Relaxed point defects in Li2Mg3Ge2Se8 (P21/m)

Each is one defect in a periodic cell, named by the atoms that it adds and removes. Nearby atoms may have rearranged, and its site needn't be the most stable one. Unless it was free, the lattice is the bulk crystal's, which may come from another functional.

Mg in place of one Se atom (Ge8Li8Mg13Se31, charge +2), relaxed in r2SCAN:
60
Lattice="-0.0181 7.8509 -6.3641 -0.0181 -7.8509 -6.3641 -13.6592 0 -0.1108" pbc="T T T"
Li -13.502 0.131 -12.596
Se -4.633 0.08 -11.202
Se -11.305 0.2 -11.171
Se -8.131 -2.036 -10.991
Se -0.938 1.987 -11.006
Ge -12.417 2.056 -10.034
Mg -3.34 1.915 -9.74
Mg -6.858 -0.036 -9.637
Mg -6.781 -3.925 -9.537
Mg -10.446 -1.839 -9.532
Ge -1.223 -1.911 -8.974
Li -0.905 1.913 -8.289
Se -5.622 1.923 -8.212
Se -9.139 -3.792 -8.07
Se -12.729 -1.696 -8.121
Se -12.439 -5.835 -7.953
Se -2.376 -3.772 -8.018
Se -5.862 -1.974 -8.005
Se -9.067 -0.107 -8.006
Se -2.453 -0.117 -7.986
Se -9.15 3.906 -8.02
Se -2.385 4.012 -8.018
Se -5.963 5.765 -7.993
Mg -11.785 3.617 -7.777
Li -1.271 -5.931 -7.262
Ge -8.005 -2.004 -6.996
Ge -8.092 5.855 -6.952
Mg -10.039 -5.886 -6.476
Li -13.581 -3.921 -6.537
Mg -3.671 -2.016 -6.376
Mg -3.793 5.944 -6.435
Li -0.546 -0.158 -6.281
Mg -9.594 1.754 -6.212
Ge -5.681 -5.921 -5.883
Ge -5.535 1.901 -5.882
Li -1.864 3.794 -5.562
Li -12.456 -1.91 -5.542
Li -12.583 5.696 -5.519
Se -11.285 3.614 -5.082
Se -7.827 -5.934 -4.882
Se -11.251 -4.023 -4.907
Se -1.253 -2.143 -4.933
Se -11.23 0.134 -4.928
Se -1.302 6.066 -4.939
Se -4.579 -4.091 -4.842
Se -4.498 0.052 -4.812
Se -4.456 3.769 -4.845
Se -8.001 -1.981 -4.657
Se -0.973 1.721 -4.738
Se -7.611 1.949 -4.723
Ge -12.496 1.878 -3.915
Mg -10.321 -1.887 -3.373
Mg -6.823 -3.995 -3.326
Mg -3.221 1.854 -3.26
Mg -6.751 -0.072 -3.197
Ge -1.196 -2.007 -2.617
Se -12.619 -1.882 -1.799
Se -5.553 1.915 -1.845
Se -9.119 -0.177 -1.671
Se -2.393 -0.212 -1.616

Mg in place of one Se atom (Ge8Li8Mg13Se31, charge +4), loosely relaxed in r2SCAN:
60
Lattice="-0.0181 7.8509 -6.3641 -0.0181 -7.8509 -6.3641 -13.6592 0 -0.1108" pbc="T T T"
Se -4.523 0.153 -11.193
Se -7.843 1.946 -11.097
Se -0.998 1.928 -11.134
Se -7.873 -2.124 -10.873
Mg -9.371 -0.192 -10.609
Ge -12.852 2.709 -10.091
Mg -3.33 2.075 -9.725
Mg -6.616 -3.985 -9.528
Mg -6.872 4.005 -9.528
Mg -6.499 -0.022 -9.425
Ge -1.248 -1.855 -9.098
Mg -11.343 -3.589 -8.846
Se -12.737 -1.618 -8.233
Se -5.596 2.086 -8.199
Se -2.438 -3.692 -8.117
Se -2.508 -0.104 -8.097
Se -12.389 1.856 -8.081
Se -2.532 4.129 -8.06
Se -12.515 -5.799 -8.032
Se -8.958 -3.832 -8.021
Se -9.044 0.012 -8.035
Se -9.173 4.1 -8.03
Se -5.873 -2 -7.877
Li -1.246 2.025 -7.576
Li -1.389 -5.795 -7.366
Ge -8.049 -1.879 -6.966
Ge -8.119 5.839 -6.811
Li -0.186 -3.752 -6.599
Mg -9.767 -5.669 -6.511
Mg -3.641 -1.966 -6.39
Li -0.572 -0.064 -6.354
Mg -9.846 1.997 -6.399
Mg -3.641 5.939 -6.376
Li -0.072 3.945 -6.248
Ge -5.653 -5.92 -5.879
Ge -5.602 2.017 -5.877
Li -12.134 5.948 -5.721
Li -12.446 -1.807 -5.65
Se -1.107 5.975 -5.055
Se -11.256 -4.008 -5.009
Se -1.277 -2.036 -5.019
Se -11.329 3.687 -4.956
Se -4.463 0.163 -4.906
Se -1.051 1.947 -4.901
Se -4.691 -4.019 -4.847
Se -11.147 0.135 -4.818
Se -7.723 1.976 -4.806
Se -4.5 3.848 -4.838
Se -8.15 -1.904 -4.609
Ge -12.589 1.832 -4.056
Mg -6.614 -0.044 -3.477
Mg -3.232 2.004 -3.375
Mg -10.508 -1.994 -3.23
Ge -1.295 -1.958 -2.697
Se -12.78 -2.084 -1.893
Se -5.589 1.888 -1.838
Se -2.446 -0.111 -1.717
Se -6.06 -1.802 -1.594
Se -9.98 -0.394 -0.488
Li -0.191 -0.106 -0.37

Mg in place of one Se atom (Ge8Li8Mg13Se31, charge -2), relaxed in r2SCAN:
60
Lattice="-0.0181 7.8509 -6.3641 -0.0181 -7.8509 -6.3641 -13.6592 0 -0.1108" pbc="T T T"
Se -11.562 0.137 -11.393
Se -4.667 0.146 -11.173
Se -7.802 1.949 -11.136
Se -8.157 -1.946 -10.773
Ge -12.7 2.017 -10.136
Mg -3.32 1.926 -9.739
Mg -6.862 0.067 -9.477
Mg -6.901 3.972 -9.526
Mg -6.603 -3.871 -9.417
Mg -10.219 -3.088 -9.382
Ge -0.913 -1.891 -9.109
Mg -11.348 0.013 -8.845
Se -9.156 0.846 -8.289
Se -5.586 2.06 -8.174
Se -2.398 -3.693 -8.112
Li -0.881 2.068 -8.094
Se -2.498 4.076 -8.118
Se -12.724 5.535 -8.128
Se -2.274 0.003 -8.031
Se -12.588 -5.935 -7.949
Se -8.705 -4.341 -7.889
Se -5.974 -1.836 -7.903
Se -9.062 4.078 -7.764
Se -5.935 5.933 -7.83
Se -11.806 -2.077 -7.682
Li -1.42 -5.802 -7.336
Ge -8.416 -1.884 -6.978
Ge -8.086 5.965 -6.777
Li -13.573 -3.86 -6.65
Mg -3.701 -1.901 -6.571
Mg -3.71 6.007 -6.432
Li -0.193 -7.809 -6.341
Mg -10.022 -5.932 -6.333
Li -0.793 4.111 -6.262
Li -0.519 -0.051 -6.155
Mg -9.737 1.994 -6.162
Ge -5.678 -5.814 -5.854
Ge -5.612 1.972 -5.844
Li -12.651 5.817 -5.486
Li -12.377 -1.974 -5.286
Se -1.492 6.087 -5.123
Se -1.231 -2.059 -4.998
Se -11.405 3.701 -4.98
Se -1.109 -5.74 -4.855
Se -0.998 2.011 -4.925
Se -4.544 3.861 -4.854
Se -11.285 -4.147 -4.776
Se -4.604 -3.967 -4.812
Se -4.529 0.132 -4.814
Se -11.284 0.181 -4.83
Se -7.677 2.011 -4.664
Se -8.073 -1.989 -4.483
Ge -12.581 1.917 -3.901
Mg -3.195 2.081 -3.387
Mg -6.845 -0.049 -3.166
Mg -10.289 -2.08 -3.069
Ge -1.174 -1.985 -2.658
Se -2.401 -0.115 -1.813
Se -5.429 1.882 -1.818
Se -9.138 -0.099 -1.543

Mg in place of one Se atom (Ge8Li8Mg13Se31, charge -4), loosely relaxed in r2SCAN:
60
Lattice="-0.0181 7.8509 -6.3641 -0.0181 -7.8509 -6.3641 -13.6592 0 -0.1108" pbc="T T T"
Li -0.125 -0.166 -12.433
Se -11.319 0.128 -11.058
Se -8.236 -1.912 -11.034
Se -1.028 1.796 -10.919
Mg -3.437 0.05 -10.234
Ge -12.513 1.933 -10.062
Mg -6.897 0.357 -9.444
Mg -10.336 -2.007 -9.289
Se -5.28 -1.648 -9.28
Se -4.726 2.021 -9.119
Ge -0.939 -2.305 -8.772
Se -2.427 -3.991 -8.002
Se -2.147 -0.39 -7.972
Se -9.04 3.888 -7.976
Se -8.981 -3.801 -7.935
Se -9.019 -0.1 -7.948
Se -2.161 4.348 -7.906
Se -12.536 5.794 -7.929
Se -12.632 -6.085 -7.813
Se -12.51 -2.193 -7.791
Se -12.526 1.825 -7.731
Li -1.49 -6.191 -7.391
Li -1.519 1.951 -7.405
Mg -4.145 -1.757 -6.963
Ge -8.113 5.833 -6.977
Ge -7.597 -1.961 -6.856
Li -13.561 3.884 -6.564
Mg -3.928 5.512 -6.539
Mg -9.939 -5.875 -6.364
Li -13.65 -4.128 -6.378
Mg -10.036 1.839 -6.351
Li -0.073 -0.212 -6.307
Ge -6.117 1.618 -6.316
Ge -5.458 -6.045 -5.878
Se -4.898 -3.604 -5.36
Li -12.272 5.798 -5.426
Se -4.911 3.582 -5.273
Li -12.575 -2.122 -5.046
Se -4.684 0.019 -4.975
Se -1.294 -2.224 -4.851
Se -7.848 -5.862 -4.815
Se -11.442 0.06 -4.754
Se -11.273 -4.155 -4.712
Se -1.17 1.694 -4.696
Se -8.062 1.94 -4.69
Se -11.333 3.643 -4.675
Se -1.05 5.619 -4.716
Se -8.302 -1.921 -4.508
Mg -2.856 -4.177 -3.917
Ge -12.666 1.869 -3.794
Mg -3.584 2.189 -3.602
Mg -6.815 -3.864 -3.494
Mg -6.885 3.943 -3.435
Mg -6.886 0.056 -3.317
Mg -10.387 -1.975 -2.976
Ge -1.086 -1.404 -2.47
Se -5.653 2.066 -2.033
Se -5.966 -1.957 -1.719
Se -9.103 -0.089 -1.583
Se -3.034 0.02 -0.092

Mg in place of one Se atom (Ge8Li8Mg13Se31, charge +3, atomic moments summing to 0.6 μB), loosely relaxed in r2SCAN:
60
Lattice="-0.0181 7.8509 -6.3641 -0.0181 -7.8509 -6.3641 -13.6592 0 -0.1108" pbc="T T T"
Se -1.324 -1.591 -11.317
Se -4.611 0.091 -11.174
Se -11.4 0.238 -11.209
Se -8.154 -2.05 -10.998
Se -0.996 2.209 -10.922
Ge -12.391 2.116 -9.995
Mg -6.858 -0.055 -9.662
Mg -3.397 1.958 -9.62
Mg -6.803 -3.956 -9.531
Mg -10.428 -1.756 -9.529
Ge -1.213 -1.783 -8.994
Se -5.664 1.911 -8.192
Se -9.181 -3.779 -8.082
Se -2.3 -3.715 -8.093
Se -12.734 -1.453 -8.11
Se -5.888 -1.996 -8.04
Se -9.044 -0.086 -8.017
Se -2.519 -0.098 -7.954
Se -9.139 3.891 -8.033
Se -5.968 5.753 -7.99
Se -2.425 4.014 -7.867
Li -0.912 1.926 -7.823
Mg -11.727 3.621 -7.724
Li -1.279 -5.815 -7.161
Li -13.142 -3.741 -7.178
Ge -8.02 -2.011 -7.009
Ge -8.099 5.846 -6.955
Mg -10.005 -5.9 -6.494
Mg -3.768 -2.077 -6.435
Mg -3.84 5.969 -6.42
Li -0.733 -0.377 -6.203
Mg -9.562 1.744 -6.216
Ge -5.677 -5.941 -5.878
Ge -5.536 1.883 -5.867
Li -12.596 5.706 -5.475
Li -12.55 -1.962 -5.354
Li -1.876 3.897 -5.373
Se -11.284 3.598 -5.077
Se -11.262 -4.028 -4.972
Se -11.212 0.078 -4.978
Se -7.829 -5.951 -4.89
Se -1.325 -2.495 -4.852
Se -0.959 1.679 -4.869
Se -4.582 -4.103 -4.84
Se -4.498 0.011 -4.822
Se -4.47 3.752 -4.811
Se -7.969 -1.989 -4.673
Se -7.605 1.92 -4.7
Ge -12.482 1.813 -4.005
Mg -10.262 -1.915 -3.411
Mg -6.828 -4.008 -3.333
Mg -3.208 1.796 -3.308
Mg -6.739 -0.081 -3.176
Ge -1.216 -2.079 -2.528
Se -12.604 -1.918 -1.836
Se -5.518 1.907 -1.836
Se -9.135 -0.197 -1.678
Se -12.406 1.933 -1.674
Se -2.349 -0.195 -1.629
Li -13.376 0.047 -0.19

Mg in place of one Se atom (Ge8Li8Mg13Se31, charge -3, atomic moments summing to 0.7 μB), loosely relaxed in r2SCAN:
60
Lattice="-0.0181 7.8509 -6.3641 -0.0181 -7.8509 -6.3641 -13.6592 0 -0.1108" pbc="T T T"
Li -13.483 -0.107 -12.63
Se -1.302 -2.12 -11
Se -8.24 -1.899 -11.047
Se -11.312 0.075 -11.049
Se -1.007 1.78 -10.799
Mg -3.222 -0.073 -10.159
Ge -12.444 1.893 -10.015
Mg -6.881 0.274 -9.538
Se -4.705 1.961 -9.365
Mg -10.338 -1.986 -9.307
Se -5.216 -1.674 -9.347
Ge -1.08 -2.311 -8.677
Li -1.38 1.911 -8.195
Se -9.001 -0.075 -7.985
Se -8.999 3.869 -7.978
Se -2.346 -4.131 -7.889
Se -8.977 -3.747 -7.934
Se -12.57 -2.227 -7.88
Se -2.231 4.341 -7.835
Se -12.522 -6.079 -7.739
Se -2.208 -0.421 -7.719
Se -12.509 1.78 -7.687
Se -12.498 5.685 -7.721
Ge -8.092 5.827 -6.991
Ge -7.623 -1.905 -6.851
Mg -4.487 -1.493 -6.933
Mg -3.966 5.647 -6.485
Se -3.319 -7.577 -6.379
Mg -9.92 -5.882 -6.408
Li -0.187 -4.269 -6.306
Ge -6.105 1.674 -6.313
Mg -10.051 1.834 -6.349
Li -0.054 3.744 -6.337
Li -0.162 -0.15 -6.143
Ge -5.366 -5.832 -5.911
Li -12.421 -2.195 -5.358
Se -4.847 -3.447 -5.335
Se -4.941 3.656 -5.287
Li -12.485 5.733 -5.152
Se -7.729 -5.894 -4.922
Se -4.714 0.122 -4.877
Se -11.188 -4.206 -4.652
Se -1.106 -2.213 -4.671
Se -11.416 0.015 -4.704
Se -8.048 1.951 -4.726
Se -11.353 3.616 -4.659
Se -8.331 -1.927 -4.523
Se -1.145 1.684 -4.505
Mg -2.805 -4.082 -3.929
Ge -12.598 1.83 -3.719
Mg -3.628 2.351 -3.565
Mg -6.819 -3.849 -3.508
Mg -6.911 3.976 -3.456
Mg -6.946 0.062 -3.302
Mg -10.444 -2.041 -2.945
Ge -0.96 -1.503 -2.306
Se -5.709 2.118 -2.022
Se -5.96 -1.95 -1.754
Li -1.399 1.282 -1.749
Se -9.129 -0.123 -1.594

Mg in place of one Li atom (Ge8Li7Mg13Se32, charge +1), relaxed in r2SCAN:
60
Lattice="-0.0181 7.8509 -6.3641 -0.0181 -7.8509 -6.3641 -13.6592 0 -0.1108" pbc="T T T"
Se -4.599 0.114 -11.206
Se -11.36 0.151 -11.248
Se -8.116 -1.962 -10.987
Ge -12.527 1.995 -10.221
Mg -3.311 1.956 -9.706
Mg -6.856 -0.003 -9.606
Mg -10.416 -2.001 -9.485
Ge -1.175 -1.917 -8.967
Se -5.615 1.959 -8.214
Se -2.469 -3.699 -8.05
Se -12.696 -1.95 -8.085
Se -9.098 -3.814 -8.006
Se -5.888 -1.959 -7.996
Se -9.123 -0.129 -8.025
Se -2.436 -0.132 -8.022
Se -9.112 4.054 -8.011
Se -2.442 4.093 -8.02
Se -12.698 5.888 -8.047
Se -12.507 -5.865 -7.89
Se -12.489 1.965 -7.901
Li -1.326 -5.757 -7.436
Li -1.294 1.969 -7.368
Ge -8.016 -1.961 -6.963
Ge -8.017 5.891 -6.959
Mg -9.983 -5.884 -6.463
Mg -9.994 1.945 -6.474
Li -13.664 3.889 -6.464
Li -0.029 -3.884 -6.372
Mg -3.7 -1.941 -6.379
Li -0.017 0.004 -6.371
Mg -3.715 5.888 -6.392
Ge -5.678 -5.889 -5.883
Ge -5.677 1.964 -5.879
Li -12.399 -1.961 -5.486
Li -12.377 5.766 -5.382
Se -1.206 -1.959 -4.952
Se -1.195 5.869 -4.957
Se -7.811 1.961 -4.858
Se -7.814 -5.892 -4.85
Se -1 -5.885 -4.797
Se -11.255 -4.088 -4.834
Se -4.582 -4.046 -4.84
Se -11.259 0.139 -4.827
Se -4.57 0.127 -4.827
Se -1.001 1.957 -4.766
Se -11.229 3.703 -4.801
Se -4.59 3.819 -4.845
Se -8.083 -1.958 -4.627
Ge -12.524 1.921 -3.88
Mg -3.277 1.999 -3.361
Mg -6.839 -3.927 -3.244
Mg -6.836 0.008 -3.245
Mg -6.836 3.924 -3.244
Mg -10.391 -1.951 -3.142
Ge -1.166 -1.991 -2.63
Se -5.581 1.964 -1.854
Se -5.868 -1.958 -1.64
Se -9.092 -0.116 -1.644
Se -2.333 -0.145 -1.604
Mg 0.001 0 -0.007

Mg in place of one Ge atom (Ge7Li8Mg13Se32, charge -2), relaxed in r2SCAN:
60
Lattice="-0.0181 7.8509 -6.3641 -0.0181 -7.8509 -6.3641 -13.6592 0 -0.1108" pbc="T T T"
Li -0.049 -0.005 -12.722
Se -11.325 0.146 -11.204
Se -4.559 -0.009 -11.095
Se -7.931 1.962 -11.07
Se -1.036 1.961 -11.131
Se -8.116 -2.004 -10.989
Ge -12.554 1.962 -10.245
Mg -3.373 1.967 -9.784
Mg -6.831 0.006 -9.707
Mg -10.428 -1.968 -9.499
Ge -1.175 -1.953 -8.958
Se -5.626 1.962 -8.236
Se -12.682 -1.97 -8.067
Se -9.116 -3.82 -7.999
Se -2.425 -3.763 -8.017
Se -5.895 -1.953 -8.001
Se -9.117 -0.145 -8.016
Se -9.116 4.069 -8.017
Se -2.401 4.103 -7.951
Se -5.894 5.877 -8.001
Se -12.483 -5.889 -7.901
Se -2.4 -0.18 -7.95
Se -12.492 1.962 -7.908
Li -1.292 -5.889 -7.388
Li -1.298 1.962 -7.391
Ge -8.012 -1.975 -6.965
Ge -8.012 5.899 -6.965
Mg -10.003 1.963 -6.498
Li -0.03 -3.922 -6.356
Li -0.044 0.003 -6.366
Li -0.043 3.92 -6.365
Mg -9.896 -5.889 -6.336
Mg -3.695 -2.045 -6.32
Mg -3.695 5.972 -6.318
Mg -5.675 -5.888 -5.879
Ge -5.67 1.963 -5.917
Li -12.406 -1.945 -5.486
Li -12.405 5.87 -5.487
Se -1.169 -1.952 -4.925
Se -4.577 0.108 -4.903
Se -7.822 1.962 -4.914
Se -4.578 3.818 -4.903
Se -1.168 5.875 -4.926
Se -11.308 -4.073 -4.84
Se -11.269 0.174 -4.836
Se -1.022 1.962 -4.761
Se -11.269 3.75 -4.836
Se -4.542 -3.915 -4.733
Se -8.098 -1.923 -4.625
Ge -12.541 1.962 -3.866
Mg -6.811 -3.932 -3.343
Mg -3.367 1.963 -3.345
Mg -6.777 0.052 -3.236
Mg -6.777 3.871 -3.234
Mg -10.41 -1.959 -3.136
Ge -1.158 -1.974 -2.593
Se -5.579 1.961 -1.975
Se -12.664 -1.958 -1.703
Se -2.408 -0.164 -1.652
Se -9.098 -0.108 -1.636

Mg in place of one Ge atom (Ge7Li8Mg13Se32, charge -1, atomic moments summing to 0.6 μB), relaxed in r2SCAN:
60
Lattice="-0.0181 7.8509 -6.3641 -0.0181 -7.8509 -6.3641 -13.6592 0 -0.1108" pbc="T T T"
Li -0.043 0.002 -12.721
Se -11.32 0.15 -11.205
Se -4.577 -0.045 -11.07
Se -8.112 -1.998 -10.967
Se -7.923 1.962 -11.047
Ge -12.553 1.962 -10.246
Mg -3.356 1.966 -9.802
Mg -6.856 0.004 -9.647
Mg -10.428 -1.971 -9.503
Ge -1.184 -1.978 -8.987
Se -5.602 1.962 -8.228
Se -12.699 -1.973 -8.085
Se -9.109 -3.819 -7.991
Se -2.437 -3.766 -8.02
Se -5.89 -1.964 -7.975
Se -2.43 -0.184 -8.023
Se -9.122 -0.149 -8
Se -9.122 4.073 -8
Se -2.43 4.107 -8.021
Se -5.89 5.888 -7.974
Se -12.482 -5.889 -7.911
Se -12.498 1.962 -7.911
Li -1.285 -5.889 -7.408
Li -1.306 1.962 -7.419
Ge -8.016 -1.977 -6.944
Ge -8.016 5.902 -6.944
Mg -10.003 1.962 -6.483
Mg -9.903 -5.889 -6.352
Li -0.024 -3.929 -6.356
Li -0.034 0.009 -6.376
Li -0.033 3.914 -6.376
Mg -3.683 -2.015 -6.329
Mg -3.683 5.941 -6.328
Mg -5.682 -5.887 -5.862
Ge -5.662 1.962 -5.903
Li -12.403 -1.947 -5.496
Li -12.403 5.872 -5.497
Se -1.178 -1.94 -4.957
Se -1.178 5.863 -4.958
Se -4.566 0.109 -4.892
Se -7.806 1.962 -4.888
Se -4.566 3.816 -4.892
Se -1.016 -5.889 -4.781
Se -11.302 -4.077 -4.841
Se -11.269 0.171 -4.842
Se -1.022 1.962 -4.777
Se -11.27 3.753 -4.842
Se -4.56 -3.879 -4.707
Se -8.094 -1.928 -4.603
Ge -12.535 1.962 -3.875
Mg -3.344 1.963 -3.359
Mg -6.837 -3.93 -3.283
Mg -6.771 0.047 -3.222
Mg -6.771 3.877 -3.221
Mg -10.41 -1.956 -3.139
Ge -1.167 -1.95 -2.621
Se -5.54 1.962 -1.953
Se -12.681 -1.954 -1.721
Se -2.419 -0.161 -1.655
Se -9.091 -0.108 -1.628

Ge in place of one Se atom (Ge9Li8Mg12Se31, charge -2), loosely relaxed in r2SCAN:
60
Lattice="-0.0181 7.8509 -6.3641 -0.0181 -7.8509 -6.3641 -13.6592 0 -0.1108" pbc="T T T"
Li -0.119 -0.099 -12.488
Se -11.3 0.084 -11.169
Se -1.965 1.473 -11.109
Se -8.098 -1.945 -11.007
Ge -4.191 0.414 -11.027
Ge -12.628 2.037 -10.295
Mg -7.119 0.109 -9.572
Mg -6.83 3.82 -9.62
Mg -10.452 -1.925 -9.485
Se -5.087 1.647 -8.974
Ge -1.115 -2.084 -8.855
Li -1.117 1.83 -8.617
Se -5.974 -1.865 -8.127
Se -9.109 -3.792 -8.011
Se -9.035 3.987 -7.975
Se -5.827 5.835 -7.974
Se -12.618 5.856 -7.995
Se -2.404 -3.822 -7.884
Se -12.631 -2.022 -7.948
Se -2.25 -0.259 -7.922
Se -9.181 -0.096 -7.926
Se -12.32 1.958 -7.862
Se -2.309 3.997 -7.802
Se -12.542 -6.062 -7.724
Li -1.429 -5.968 -7.206
Ge -7.979 5.878 -6.979
Ge -8.034 -1.956 -6.943
Li -13.647 0.141 -6.666
Li -13.32 -4.007 -6.538
Mg -3.814 -1.711 -6.527
Mg -10.034 -5.951 -6.418
Mg -10.049 1.966 -6.302
Li -0.059 3.556 -6.26
Mg -3.65 5.815 -6.187
Ge -5.782 2.166 -6.109
Ge -5.556 -5.804 -5.907
Li -12.365 5.761 -5.491
Li -12.53 -1.962 -5.295
Se -4.993 -3.549 -5.129
Se -7.802 -5.891 -4.947
Se -4.606 0.255 -4.912
Se -11.141 -4.034 -4.838
Se -1.127 5.663 -4.837
Se -1.31 -2.329 -4.72
Se -11.316 0.113 -4.717
Se -7.916 1.984 -4.733
Se -4.613 3.944 -4.701
Se -8.093 -1.915 -4.602
Se -1.029 1.683 -4.623
Se -11.324 3.683 -4.648
Mg -2.991 -4.282 -3.877
Ge -12.592 1.864 -3.715
Mg -3.344 2.068 -3.371
Mg -6.775 0.044 -3.33
Mg -6.873 3.907 -3.273
Mg -10.376 -2.021 -3.15
Ge -1.107 -2.002 -2.396
Se -5.604 1.995 -1.903
Se -9.051 -0.153 -1.669
Se -2.465 -0.261 -1.548

Ge in place of one Se atom (Ge9Li8Mg12Se31, charge -1, atomic moments summing to 0.5 μB), relaxed in r2SCAN:
60
Lattice="-0.0181 7.8509 -6.3641 -0.0181 -7.8509 -6.3641 -13.6592 0 -0.1108" pbc="T T T"
Li -0.038 -0.111 -12.489
Se -11.336 0.102 -11.167
Ge -4.199 0.156 -11.159
Se -2.043 1.336 -11.14
Se -8.056 -1.886 -10.968
Ge -12.658 2.065 -10.301
Mg -10.443 -1.927 -9.514
Mg -7.051 0.175 -9.46
Mg -6.951 3.938 -9.519
Ge -1.174 -2.091 -8.88
Li -1.18 1.737 -8.706
Se -5.516 2.01 -8.286
Se -5.973 -1.854 -8.115
Se -9.112 -3.816 -8
Se -12.66 -1.992 -8.03
Se -2.275 3.988 -7.955
Se -12.593 5.859 -7.962
Se -2.457 -3.856 -7.918
Se -2.328 -0.285 -7.905
Se -9.219 -0.131 -7.92
Se -12.354 1.943 -7.879
Se -9.14 4.083 -7.92
Se -12.544 -6.071 -7.719
Li -1.434 -5.99 -7.185
Ge -8.058 -1.972 -6.937
Ge -8.015 5.942 -6.94
Li -13.18 -3.987 -6.588
Mg -3.861 -1.859 -6.571
Li -0.063 0.15 -6.543
Mg -10.027 -5.949 -6.355
Mg -10.132 1.963 -6.386
Mg -3.615 5.748 -6.376
Li -0.105 3.551 -6.319
Ge -5.69 1.985 -5.95
Ge -5.543 -5.887 -5.83
Li -12.37 -1.922 -5.456
Li -12.382 5.732 -5.452
Se -4.948 -3.667 -4.987
Se -7.766 -5.86 -4.854
Se -4.583 0.146 -4.881
Se -7.83 1.99 -4.893
Se -1.166 5.658 -4.866
Se -11.125 -4.027 -4.816
Se -1.141 -2.231 -4.805
Se -4.61 3.816 -4.841
Se -11.281 0.15 -4.695
Se -8.09 -1.876 -4.594
Se -1.015 1.733 -4.642
Se -11.265 3.681 -4.633
Mg -2.668 -4.196 -4.136
Ge -12.581 1.891 -3.71
Mg -3.297 2.014 -3.325
Mg -6.879 3.928 -3.274
Mg -6.799 0.065 -3.237
Mg -10.399 -1.973 -3.135
Ge -1.035 -1.978 -2.451
Se -5.608 2.035 -1.865
Se -2.465 -0.264 -1.665
Se -9.06 -0.08 -1.652
Se -5.854 -1.918 -1.606

Ge in place of one Li atom (Ge9Li7Mg12Se32, charge +3), relaxed in r2SCAN:
60
Lattice="-0.0181 7.8509 -6.3641 -0.0181 -7.8509 -6.3641 -13.6592 0 -0.1108" pbc="T T T"
Se -11.451 0.169 -11.326
Se -4.595 0.092 -11.221
Se -7.799 1.957 -11.191
Se -8.13 -1.955 -10.984
Ge -12.514 2.052 -10.23
Mg -3.378 1.902 -9.687
Mg -6.861 -0.012 -9.596
Mg -10.359 -2.09 -9.453
Ge -1.164 -1.864 -8.937
Se -5.632 1.957 -8.213
Se -2.479 -3.652 -8.089
Se -12.673 -1.971 -8.105
Se -9.071 -3.842 -7.982
Se -5.898 -1.958 -8
Se -9.153 -0.138 -8.041
Se -2.43 -0.108 -7.999
Se -9.143 4.073 -8.009
Se -2.466 4.075 -8.017
Se -12.706 5.938 -7.954
Se -12.524 -5.915 -7.868
Se -12.503 1.999 -7.922
Li -1.327 -5.721 -7.554
Li -1.31 1.979 -7.353
Ge -8.019 -1.952 -6.963
Ge -8.042 5.898 -6.952
Mg -9.932 1.941 -6.472
Mg -9.87 -5.867 -6.428
Li -0.03 -3.877 -6.414
Mg -3.763 -1.938 -6.378
Li -0.019 0.004 -6.37
Li -13.659 3.881 -6.428
Mg -3.828 5.872 -6.422
Ge -5.654 -5.894 -5.893
Ge -5.674 1.953 -5.884
Li -12.381 -1.97 -5.503
Li -12.381 5.727 -5.267
Se -1.18 5.918 -4.982
Se -0.992 -5.933 -4.89
Se -1.19 -1.994 -4.93
Se -4.62 3.843 -4.868
Se -11.231 -4.07 -4.833
Se -4.55 -4.069 -4.841
Se -11.264 0.115 -4.846
Se -4.541 0.137 -4.807
Se -7.798 1.962 -4.85
Se -11.218 3.658 -4.763
Se -1.024 1.976 -4.748
Se -8.065 -1.954 -4.633
Ge -12.534 1.871 -3.913
Mg -3.333 2.088 -3.394
Mg -6.834 0.017 -3.253
Mg -6.839 -3.925 -3.243
Mg -10.32 -1.898 -3.16
Mg -6.836 3.926 -3.243
Ge -1.18 -2.052 -2.622
Se -5.564 1.957 -1.861
Se -5.901 -1.955 -1.659
Se -9.1 -0.088 -1.628
Se -2.241 -0.166 -1.526
Ge 0.001 0.002 -0.004

Ge in place of one Li atom (Ge9Li7Mg12Se32, charge +1), relaxed in r2SCAN:
60
Lattice="-0.0181 7.8509 -6.3641 -0.0181 -7.8509 -6.3641 -13.6592 0 -0.1108" pbc="T T T"
Se -4.608 0.109 -11.197
Se -11.31 0.173 -11.22
Se -8.118 -1.962 -10.995
Ge -12.519 2.014 -10.216
Mg -3.335 1.94 -9.672
Mg -6.862 -0.008 -9.608
Mg -10.428 -2.024 -9.496
Ge -1.193 -1.948 -8.935
Se -5.631 1.958 -8.205
Se -12.701 -1.943 -8.082
Se -12.681 5.795 -8.11
Se -9.093 -3.816 -8.011
Se -2.458 -3.742 -7.998
Se -5.878 -1.959 -7.998
Se -9.131 -0.136 -8.032
Se -2.444 -0.149 -8.003
Se -9.115 4.058 -8.027
Se -2.447 4.088 -7.999
Se -12.452 -5.795 -7.932
Se -12.476 1.952 -7.9
Li -1.287 -5.818 -7.394
Li -1.286 1.961 -7.378
Ge -8.011 -1.959 -6.975
Ge -8.019 5.891 -6.967
Mg -9.968 -5.879 -6.473
Mg -9.987 1.955 -6.489
Li -13.654 3.875 -6.464
Li -0.037 -3.869 -6.372
Mg -3.709 -1.951 -6.362
Li -0.018 0.004 -6.371
Mg -3.728 5.88 -6.379
Ge -5.676 -5.891 -5.877
Ge -5.684 1.96 -5.869
Li -12.409 -1.952 -5.473
Li -12.409 5.833 -5.433
Se -1.221 -1.947 -4.954
Se -11.251 -4.081 -4.855
Se -7.819 1.961 -4.852
Se -11.24 3.748 -4.852
Se -1.247 5.798 -4.916
Se -7.813 -5.891 -4.848
Se -4.58 -4.053 -4.824
Se -4.563 0.135 -4.816
Se -11.253 0.157 -4.846
Se -0.996 1.948 -4.768
Se -4.599 3.818 -4.839
Se -1.015 -5.795 -4.739
Se -8.067 -1.956 -4.639
Ge -12.505 1.955 -3.913
Mg -3.266 2.023 -3.35
Mg -6.839 -3.926 -3.243
Mg -10.365 -1.934 -3.176
Mg -6.832 0.01 -3.241
Mg -6.837 3.925 -3.243
Ge -1.173 -2.008 -2.636
Se -5.577 1.963 -1.849
Se -9.085 -0.11 -1.651
Se -5.867 -1.959 -1.639
Se -2.38 -0.166 -1.626
Ge -0.002 0.001 -0.005
